Relaxed structures from a DFT study of interstitial H in amorphous Ga-Zn oxide (Ga:Zn = 1:1)

They can include metastable forms and reference structures, such as a clean host or a free molecule. Learned potentials proposed many of the starting structures, and made any amorphous part.

A periodic cell (Ga36HO90Zn36, charge -1), relaxed in HSE06:
163
Lattice="12.6413 0 0 0 12.6413 0 0 0 12.6413" pbc="T T T"
Zn 2.643 6.334 0.008
O 11.444 1.576 0.115
O 7.915 12.043 0.143
Ga 10.374 2.989 0.306
Zn 8.83 7.919 0.365
O 5.602 9.825 0.392
O 11.381 4.54 0.543
O 3.957 2.58 0.623
O 8.88 5.627 0.901
Ga 4.174 10.914 0.948
O 6.351 4.416 1.097
Ga 11.556 9.399 1.051
Zn 7.589 1.052 1.179
O 10.82 7.668 1.206
O 11 11.211 1.246
Zn 12.229 0.354 1.317
O 2.302 7.631 1.307
Zn 2.652 1.185 1.414
O 1.325 12.362 1.526
O 9.062 2.763 1.615
Zn 6.316 8.278 1.642
Zn 7.205 10.897 1.585
Ga 5.294 3.069 1.772
Ga 10.829 5.901 1.781
O 8.085 9.104 1.798
Ga 8.011 4.41 2.002
O 5.445 11.687 2.164
O 1.504 2.631 2.424
O 0.288 9.432 2.355
O 3.199 10.278 2.475
O 6.627 2.034 2.585
O 12.61 5.806 2.585
Ga 1.481 10.88 2.554
O 8.402 12.173 2.749
Zn 3.475 8.328 2.76
Ga 10.179 11.789 2.855
Ga 0.655 4.156 2.996
Zn 0.782 7.551 3.045
O 11.253 0.663 3.069
O 3.646 1.059 3.143
O 9.911 4.967 3.11
Zn 10.083 2.244 3.213
O 5.316 7.893 3.164
O 4.431 3.675 3.34
Zn 8.959 9.008 3.537
O 7.213 4.938 3.577
Ga 4.702 12.33 3.703
Ga 2.841 2.632 3.791
O 11.856 3.235 3.926
O 10.398 10.324 3.862
O 2.419 7.458 4.194
O 2.011 4.342 4.301
O 9.708 7.472 4.35
O 0.905 11.445 4.264
Ga 7.044 1.797 4.355
Zn 12.553 1.417 4.505
Ga 5.676 4.475 4.484
O 7.329 9.659 4.466
Zn 12.144 10.114 4.516
Zn 7.652 11.503 4.453
O 8.877 1.708 4.642
Ga 10.891 4.639 4.646
Zn 8.524 5.915 4.601
O 6.192 0.161 4.775
Ga 6.154 8.32 4.762
Ga 2.894 5.833 4.892
O 12.638 8.368 5.047
O 1.892 1.546 5.18
O 3.758 11.613 5.167
O 4.651 5.661 5.412
Ga 2.066 12.281 5.422
O 6.354 3.082 5.477
O 11.834 5.935 5.469
O 7.196 6.991 5.605
Ga 10.98 7.645 5.625
O 9.465 4.453 5.793
O 8.929 11.729 5.905
Ga 9.68 0.773 6.019
O 11.482 0.903 6.034
Zn 1.608 8.177 6.177
O 5.058 8.509 6.209
Zn 4.173 10.153 6.462
O 2.118 6.144 6.565
O 10.786 9.37 6.702
Zn 5.999 0.144 6.868
Zn 5.331 6.734 7.006
Zn 2.587 1.952 7.109
Zn 0.242 5.852 7.058
O 2.396 9.683 7.062
Ga 9.243 10.377 7.075
O 1.367 12.34 7.13
Zn 6.759 2.358 7.245
O 9.885 6.882 7.175
Ga 8.126 7.415 7.157
O 3.632 3.596 7.437
Ga 10.085 5.046 7.407
O 7.922 9.167 7.613
Zn 12.447 0.963 7.679
O 9.142 1.247 7.725
O 4.172 0.968 7.833
H 8.207 0.952 7.765
O 5.353 11.087 7.847
O 11.774 4.464 7.875
Ga 2.969 5.173 7.924
O 0.31 7.616 7.984
O 6.989 6.369 8.17
Ga 11.764 8.996 8.243
Ga 1.695 10.894 8.23
O 1.086 2.248 8.253
O 4.19 6.336 8.574
Zn 6.36 9.646 8.727
O 9.498 11.162 8.691
O 9.147 4.409 8.836
Zn 4.586 2.694 8.873
O 6.508 3.267 8.94
Ga 0.42 3.707 9.008
O 0.119 10.383 8.951
Ga 4.425 12.234 9.019
Ga 7.361 4.89 9.117
O 1.587 5.119 9.142
O 11.218 1.39 9.277
Ga 9.76 0.186 9.426
O 2.865 11.442 9.59
Zn 10.361 3.143 9.711
Zn 0.975 6.957 9.718
O 10.72 8.665 9.662
O 5.265 8.492 10.057
O 8.294 0.885 10.243
Ga 4.066 7.112 10.222
Zn 9.242 9.824 10.151
O 5.349 0.018 10.51
O 7.313 10.129 10.483
O 3.896 2.481 10.618
O 12.19 3.543 10.61
Zn 7.475 2.542 10.834
O 2.4 7.61 10.847
Zn 12.225 10.784 10.8
O 10.67 11.97 10.911
Zn 12.046 0.994 11.019
O 7.254 4.911 10.954
Zn 7.147 12.146 10.985
O 12.339 6.533 11.135
O 9.49 6.883 11.288
Ga 11.054 7.886 11.312
O 0.763 12.317 11.255
O 9.391 3.453 11.449
Ga 2.455 11.778 11.424
Ga 6.233 9.002 11.521
O 4.256 5.782 11.592
Ga 8.905 5.265 11.711
Ga 4.777 1.353 11.811
Zn 3.259 3.813 11.782
Ga 12.626 4.862 11.839
O 12.483 9.213 12.042
O 9.862 9.399 12.078
O 6.469 1.852 12.34
Zn 6.038 5.671 12.318
O 2.879 10.273 12.338
O 1.696 4.691 12.409
Zn 1.742 8.769 12.409
Zn 9.664 11.38 12.435
O 6.781 7.507 12.508
O 3.658 0.019 12.605

A periodic cell (Ga36HO90Zn36, charge -1), relaxed in r2SCAN:
163
Lattice="12.6413 0 0 0 12.6413 0 0 0 12.6413" pbc="T T T"
Zn 2.692 6.27 0.074
Ga 10.373 2.858 0.219
O 7.935 12.017 0.189
O 5.578 9.83 0.399
Zn 8.81 7.767 0.452
O 3.992 2.562 0.583
O 11.435 4.346 0.606
O 8.922 5.538 0.848
Ga 4.127 10.882 0.993
Zn 12.262 0.178 1.106
O 6.401 4.362 1.108
Ga 11.514 9.259 1.059
Zn 7.675 1.016 1.238
O 10.845 7.495 1.223
O 2.36 7.588 1.347
O 11.022 11.114 1.255
Zn 2.646 1.166 1.471
O 9.041 2.681 1.544
Zn 6.284 8.293 1.615
Zn 7.201 10.883 1.677
O 1.324 12.319 1.686
Ga 5.279 3.059 1.786
Ga 10.844 5.748 1.807
O 8.074 9.082 1.835
Ga 8.058 4.38 2.044
O 5.432 11.663 2.194
O 0.317 9.304 2.274
O 1.484 2.577 2.523
O 6.602 1.98 2.559
O 12.614 5.738 2.606
O 3.171 10.267 2.567
Ga 1.39 10.78 2.672
Zn 3.486 8.328 2.838
O 8.459 12.163 2.813
Zn 0.853 7.482 2.879
Ga 10.256 11.724 2.899
O 11.334 0.599 3.001
Zn 10.145 2.128 3.071
Ga 0.628 4.11 3.119
O 9.826 4.837 3.123
O 3.697 1.066 3.168
O 5.333 7.868 3.165
O 4.426 3.661 3.362
O 7.19 4.929 3.626
Zn 8.933 9.045 3.581
Ga 4.717 12.31 3.734
Ga 2.846 2.6 3.869
O 10.446 10.25 3.902
O 11.794 3.172 3.966
O 2.368 7.423 4.215
O 9.669 7.409 4.242
Ga 7.084 1.777 4.296
Zn 12.603 1.338 4.422
O 2.021 4.314 4.388
O 7.265 9.752 4.441
O 0.855 11.303 4.421
Ga 5.655 4.419 4.536
O 8.917 1.877 4.565
Zn 8.386 6.015 4.647
Zn 7.798 11.537 4.611
Ga 10.669 4.428 4.729
O 6.233 0.178 4.846
Ga 6.126 8.381 4.76
Ga 2.931 5.825 4.944
Zn 11.951 10.221 5.107
O 1.905 1.491 5.217
O 12.53 8.343 5.166
O 3.819 11.67 5.28
O 6.376 2.987 5.49
O 4.699 5.652 5.473
O 11.729 5.713 5.478
Ga 10.99 7.433 5.463
Ga 2.052 12.23 5.481
O 7.251 7.193 5.726
O 9.143 11.945 5.897
O 11.538 0.978 6.003
O 9.26 4.555 5.976
Ga 9.721 1.044 6.056
O 4.912 8.439 6.113
Zn 1.539 8.129 6.2
Zn 4.036 10.027 6.516
O 2.124 6.147 6.608
Zn 5.575 0.024 6.703
Zn 7.723 3.225 6.866
O 11 9.88 6.879
Zn 0.259 5.802 7.029
Zn 5.387 6.828 7.112
O 9.965 7.077 7.127
O 2.23 9.694 7.052
Zn 2.549 1.922 7.192
O 1.387 12.354 7.205
Ga 8.207 7.746 7.251
O 9.06 2.005 7.447
O 3.577 3.564 7.372
Ga 9.503 10.924 7.404
Ga 10.114 5.236 7.536
Zn 12.418 0.931 7.681
O 8.201 9.523 7.707
O 4.27 0.989 7.833
O 11.758 4.518 7.944
O 4.976 10.934 7.941
O 7.082 12.346 7.907
Ga 2.98 5.136 7.962
O 0.265 7.543 8.038
H 7.526 0.448 8.344
O 1.032 2.215 8.315
O 7.085 6.683 8.298
Ga 11.794 8.989 8.291
Ga 1.671 10.899 8.314
O 6.571 3.57 8.429
O 4.248 6.255 8.633
Zn 6.71 10.432 8.621
Zn 4.827 2.783 8.676
O 9.123 4.567 8.908
Ga 0.354 3.689 9.068
Ga 7.318 5.08 9.12
O 0.2 10.283 9.146
Ga 4.365 12.251 9.097
Zn 9.688 2.624 9.217
O 1.595 5.061 9.18
O 11.15 1.182 9.252
Ga 9.795 12.486 9.325
O 10.684 8.62 9.683
O 2.724 11.642 9.691
Zn 0.946 6.872 9.759
O 8.434 0.978 10.086
O 5.136 8.5 10.16
Ga 4.058 7.079 10.287
Zn 9.227 9.659 10.364
O 4.151 2.562 10.503
O 7.369 10.194 10.508
O 5.365 12.606 10.557
O 10.346 11.412 10.747
O 12.45 3.28 10.765
Zn 12.206 1.292 10.921
O 2.355 7.499 10.918
Zn 12.179 10.735 10.911
O 7.233 4.77 10.956
Zn 7.593 2.622 11.062
O 12.287 6.333 11.14
Zn 7.207 12.332 11.057
O 9.441 6.838 11.224
O 9.454 3.389 11.346
Ga 11.065 7.754 11.329
Ga 6.2 9.029 11.481
Ga 2.316 11.806 11.529
O 0.57 12.341 11.475
Ga 8.969 5.182 11.619
O 4.3 5.728 11.641
Zn 3.361 3.829 11.668
Ga 4.78 1.349 11.792
Ga 0.073 4.708 11.923
O 12.472 9.083 12.037
O 6.539 1.697 12.316
O 9.89 9.228 12.256
Zn 6.093 5.669 12.358
Zn 1.734 8.708 12.437
O 2.781 10.285 12.41
O 1.8 4.609 12.467
O 6.804 7.512 12.502
Zn 9.627 11.245 12.542
O 3.587 0.055 12.618
O 11.226 1.305 12.634

A periodic cell (Ga36HO90Zn36, charge -1), relaxed in HSE06:
163
Lattice="12.6413 0 0 0 12.6413 0 0 0 12.6413" pbc="T T T"
O 11.251 1.333 0.009
Zn 2.693 6.269 0.048
Ga 10.379 2.871 0.227
O 7.939 12.021 0.189
O 5.576 9.83 0.397
Zn 8.819 7.774 0.46
O 4.001 2.562 0.584
O 11.434 4.36 0.599
O 8.922 5.547 0.858
Ga 4.123 10.877 0.99
Zn 12.248 0.182 1.135
O 6.407 4.365 1.107
Ga 11.523 9.257 1.058
Zn 7.671 1.018 1.237
O 10.85 7.498 1.236
O 2.372 7.586 1.327
O 11.015 11.106 1.267
Zn 2.645 1.154 1.475
O 9.048 2.691 1.55
Zn 6.294 8.307 1.615
Zn 7.198 10.892 1.672
O 1.315 12.31 1.687
Ga 5.285 3.063 1.781
Ga 10.849 5.752 1.807
O 8.08 9.092 1.84
Ga 8.06 4.386 2.044
O 5.419 11.653 2.198
O 0.318 9.299 2.276
O 1.49 2.584 2.514
O 6.599 1.982 2.557
O 12.618 5.725 2.602
O 3.163 10.258 2.553
Ga 1.389 10.774 2.673
Zn 0.884 7.462 2.823
Zn 3.493 8.323 2.839
O 8.458 12.156 2.818
Ga 10.249 11.718 2.905
O 11.321 0.593 3.014
Zn 10.135 2.124 3.083
Ga 0.632 4.104 3.118
O 9.835 4.845 3.124
O 3.691 1.062 3.173
O 5.342 7.875 3.163
O 4.428 3.654 3.353
O 7.191 4.929 3.621
Zn 8.937 9.044 3.59
Ga 4.712 12.311 3.733
Ga 2.842 2.597 3.858
O 10.44 10.262 3.922
O 11.795 3.175 3.962
O 2.364 7.408 4.192
Ga 7.074 1.776 4.29
O 9.667 7.407 4.26
Zn 12.587 1.346 4.443
O 2.027 4.308 4.378
O 0.866 11.296 4.422
Ga 5.651 4.42 4.521
O 7.269 9.743 4.451
O 8.903 1.861 4.567
Zn 7.789 11.533 4.615
Ga 10.681 4.437 4.721
Zn 8.387 6.006 4.656
O 6.225 0.181 4.835
Ga 6.13 8.376 4.76
Ga 2.923 5.824 4.936
Zn 11.951 10.218 5.115
O 1.9 1.484 5.211
O 12.517 8.35 5.22
O 3.819 11.672 5.281
O 6.375 2.994 5.472
O 4.689 5.645 5.457
O 11.732 5.711 5.484
Ga 10.99 7.422 5.47
Ga 2.053 12.226 5.482
O 7.249 7.187 5.729
O 9.12 11.938 5.921
O 11.51 1 6.015
O 9.276 4.536 5.969
Ga 9.7 1.032 6.055
O 4.923 8.441 6.111
Zn 1.533 8.128 6.226
Zn 4.046 10.02 6.541
O 2.117 6.147 6.595
Zn 5.543 0.021 6.688
Zn 7.699 3.226 6.87
O 11.013 9.906 6.91
Zn 0.252 5.808 7.047
Zn 5.386 6.824 7.106
O 9.955 7.058 7.125
O 2.243 9.692 7.069
Zn 2.541 1.933 7.19
O 1.371 12.338 7.198
Ga 8.204 7.737 7.252
O 3.565 3.571 7.382
Ga 9.504 10.912 7.413
O 8.977 1.936 7.452
Ga 10.108 5.222 7.53
Zn 12.412 0.917 7.684
O 8.209 9.511 7.708
O 4.253 0.988 7.832
O 11.748 4.516 7.946
O 7.028 12.377 7.917
Ga 2.972 5.146 7.951
O 0.267 7.548 8.049
O 4.986 10.939 7.954
H 7.64 0.459 8.1
O 1.016 2.219 8.298
O 7.089 6.676 8.297
Ga 11.806 8.997 8.303
Ga 1.681 10.902 8.32
O 6.543 3.601 8.413
O 4.229 6.268 8.623
Zn 6.731 10.446 8.616
Zn 4.816 2.783 8.678
O 9.109 4.53 8.881
Ga 0.345 3.686 9.059
O 1.575 5.064 9.149
Ga 7.322 5.078 9.122
Ga 4.378 12.261 9.099
O 11.145 1.172 9.249
Zn 9.652 2.588 9.202
O 0.222 10.274 9.157
Ga 9.787 12.485 9.351
O 10.695 8.62 9.687
O 2.736 11.65 9.684
Zn 0.949 6.866 9.767
O 8.475 1.002 10.138
O 5.143 8.489 10.174
Ga 4.064 7.076 10.281
Zn 9.235 9.656 10.369
O 4.149 2.556 10.508
O 7.373 10.193 10.509
O 5.36 12.605 10.568
O 12.458 3.287 10.758
O 10.35 11.406 10.757
Zn 12.204 1.298 10.925
O 2.366 7.494 10.915
Zn 12.187 10.739 10.913
O 7.247 4.782 10.955
Zn 7.608 2.64 11.106
Zn 7.208 12.358 11.052
O 12.294 6.339 11.152
O 9.457 6.837 11.229
Ga 11.071 7.758 11.329
O 9.455 3.412 11.37
Ga 6.205 9.034 11.483
Ga 2.324 11.817 11.519
O 0.583 12.347 11.457
Ga 8.972 5.193 11.637
O 4.31 5.726 11.632
Zn 3.372 3.824 11.683
Ga 4.777 1.349 11.793
Ga 0.072 4.708 11.918
O 12.476 9.084 12.043
O 6.532 1.697 12.319
O 9.901 9.222 12.258
Zn 6.1 5.678 12.354
Zn 1.748 8.719 12.423
O 2.788 10.298 12.397
O 1.797 4.611 12.456
O 6.812 7.52 12.503
Zn 9.626 11.235 12.548
O 3.582 0.06 12.617

A periodic cell (Ga36O90Zn36), relaxed in r2SCAN:
162
Lattice="12.6413 0 0 0 12.6413 0 0 0 12.6413" pbc="T T T"
Ga 10.398 2.845 0.168
O 7.957 11.983 0.175
O 5.522 9.762 0.442
O 3.913 2.553 0.5
Zn 8.84 7.75 0.477
O 11.457 4.321 0.58
O 8.939 5.486 0.836
O 6.384 4.297 0.926
Ga 4.06 10.895 0.932
Ga 11.516 9.228 1.035
Zn 12.167 0.222 1.147
O 10.842 7.455 1.198
Zn 7.668 0.961 1.298
O 2.363 7.598 1.258
O 11.002 11.082 1.321
Zn 2.562 1.147 1.387
O 9.072 2.664 1.486
Ga 5.264 3.003 1.644
O 1.229 12.31 1.637
Zn 6.298 8.249 1.694
Zn 7.108 10.872 1.653
Ga 10.82 5.707 1.783
O 8.066 9.1 1.826
Ga 7.975 4.277 1.924
O 5.351 11.665 2.15
O 0.256 9.26 2.303
O 1.476 2.631 2.383
O 3.049 10.249 2.436
O 6.693 2.162 2.521
O 12.607 5.71 2.556
Ga 1.288 10.784 2.648
Zn 0.883 7.424 2.687
Zn 3.439 8.371 2.811
O 8.388 12.165 2.761
Ga 10.179 11.743 2.915
O 11.234 0.638 2.979
O 3.676 1.107 3.064
Zn 10.08 2.209 3.103
Ga 0.596 4.081 3.083
O 4.4 3.724 3.186
O 9.846 4.822 3.157
O 5.259 7.868 3.181
O 7.144 5.048 3.412
Zn 8.928 9.097 3.578
Ga 2.849 2.647 3.697
Ga 4.681 12.37 3.724
O 11.807 3.145 3.997
O 10.339 10.368 4.05
O 2.277 7.443 4.172
O 9.72 7.459 4.172
Ga 6.99 1.812 4.285
Ga 5.628 4.514 4.342
Zn 12.48 1.246 4.441
O 1.997 4.282 4.369
Zn 8.446 6.024 4.389
O 0.724 11.388 4.373
O 7.279 9.696 4.487
Zn 7.55 11.554 4.52
O 8.848 1.9 4.574
O 6.175 0.24 4.696
Ga 10.734 4.447 4.747
Ga 6.097 8.348 4.758
Ga 2.86 5.841 4.886
O 1.803 1.487 5.07
O 3.703 11.591 5.126
Zn 11.861 10.364 5.218
O 6.359 3.155 5.355
O 4.633 5.654 5.371
O 11.814 5.768 5.402
Ga 11.03 7.452 5.395
O 12.468 8.529 5.436
Ga 2.011 12.213 5.422
O 7.228 7.041 5.57
O 8.784 11.979 5.945
O 11.363 0.9 6.026
Ga 9.553 1.006 6.046
O 9.317 4.535 5.98
Zn 1.628 8.237 6.153
O 4.941 8.457 6.151
Zn 4.228 10.199 6.492
O 2.136 6.15 6.586
Zn 7.693 3.421 6.709
Zn 2.138 2.266 6.812
Zn 0.254 5.945 7.022
Zn 5.339 6.739 6.994
O 2.373 9.781 6.996
O 10.889 10.142 7.039
O 9.975 7.094 7.05
Ga 8.175 7.589 7.069
O 1.31 12.389 7.129
Ga 9.14 10.71 7.212
O 3.499 3.434 7.383
O 8.752 1.916 7.466
Ga 10.112 5.288 7.527
O 8.018 9.302 7.636
Zn 12.312 0.85 7.679
O 11.759 4.631 7.917
Ga 2.972 5.081 7.912
O 5.257 10.732 8.037
O 5.485 0.925 8.106
O 0.28 7.626 8.062
O 0.847 2.269 8.182
O 6.507 3.735 8.236
O 7.039 6.704 8.233
Ga 1.763 10.97 8.244
Zn 7.354 0.73 8.286
Ga 11.817 9.093 8.27
Zn 4.886 2.71 8.599
O 4.262 6.186 8.56
O 8.64 11.793 8.628
Zn 6.419 9.469 8.816
O 9.102 4.616 8.88
Ga 0.304 3.753 9.031
Ga 4.72 12.159 9.007
O 1.602 5.063 9.146
Ga 7.276 5.114 9.084
O 0.3 10.337 9.108
Zn 9.588 2.737 9.233
O 11.034 1.259 9.265
O 2.922 11.794 9.477
Zn 0.964 6.897 9.733
O 10.719 8.693 9.674
Ga 9.712 0.081 9.785
O 5.31 8.363 10.132
O 8.225 1.193 10.177
Ga 4.073 7.025 10.19
Zn 9.232 9.666 10.346
O 4.211 2.52 10.448
O 7.37 10.026 10.601
O 12.433 3.309 10.724
O 5.348 12.42 10.71
O 2.413 7.533 10.832
O 10.392 11.408 10.815
Zn 12.33 1.344 10.879
O 7.231 4.79 10.914
Zn 12.264 10.759 10.885
O 12.302 6.353 11.114
Zn 7.124 12.069 11.128
O 9.441 6.863 11.198
O 0.689 12.385 11.247
Zn 7.483 2.726 11.307
O 9.433 3.412 11.333
Ga 11.077 7.769 11.291
Ga 2.439 11.838 11.31
Zn 3.359 3.785 11.587
Ga 8.971 5.208 11.595
O 4.299 5.714 11.552
Ga 6.215 8.931 11.604
Ga 4.76 1.301 11.773
Ga 0.08 4.727 11.902
O 12.499 9.107 12.019
O 2.85 10.293 12.198
Zn 6.059 5.674 12.305
Zn 1.778 8.747 12.347
O 9.926 9.203 12.266
O 1.819 4.623 12.371
O 11.232 1.281 12.531
O 6.443 1.688 12.474
O 3.53 0.053 12.594
Zn 2.711 6.272 12.635
O 6.822 7.447 12.591
Zn 9.62 11.145 12.612
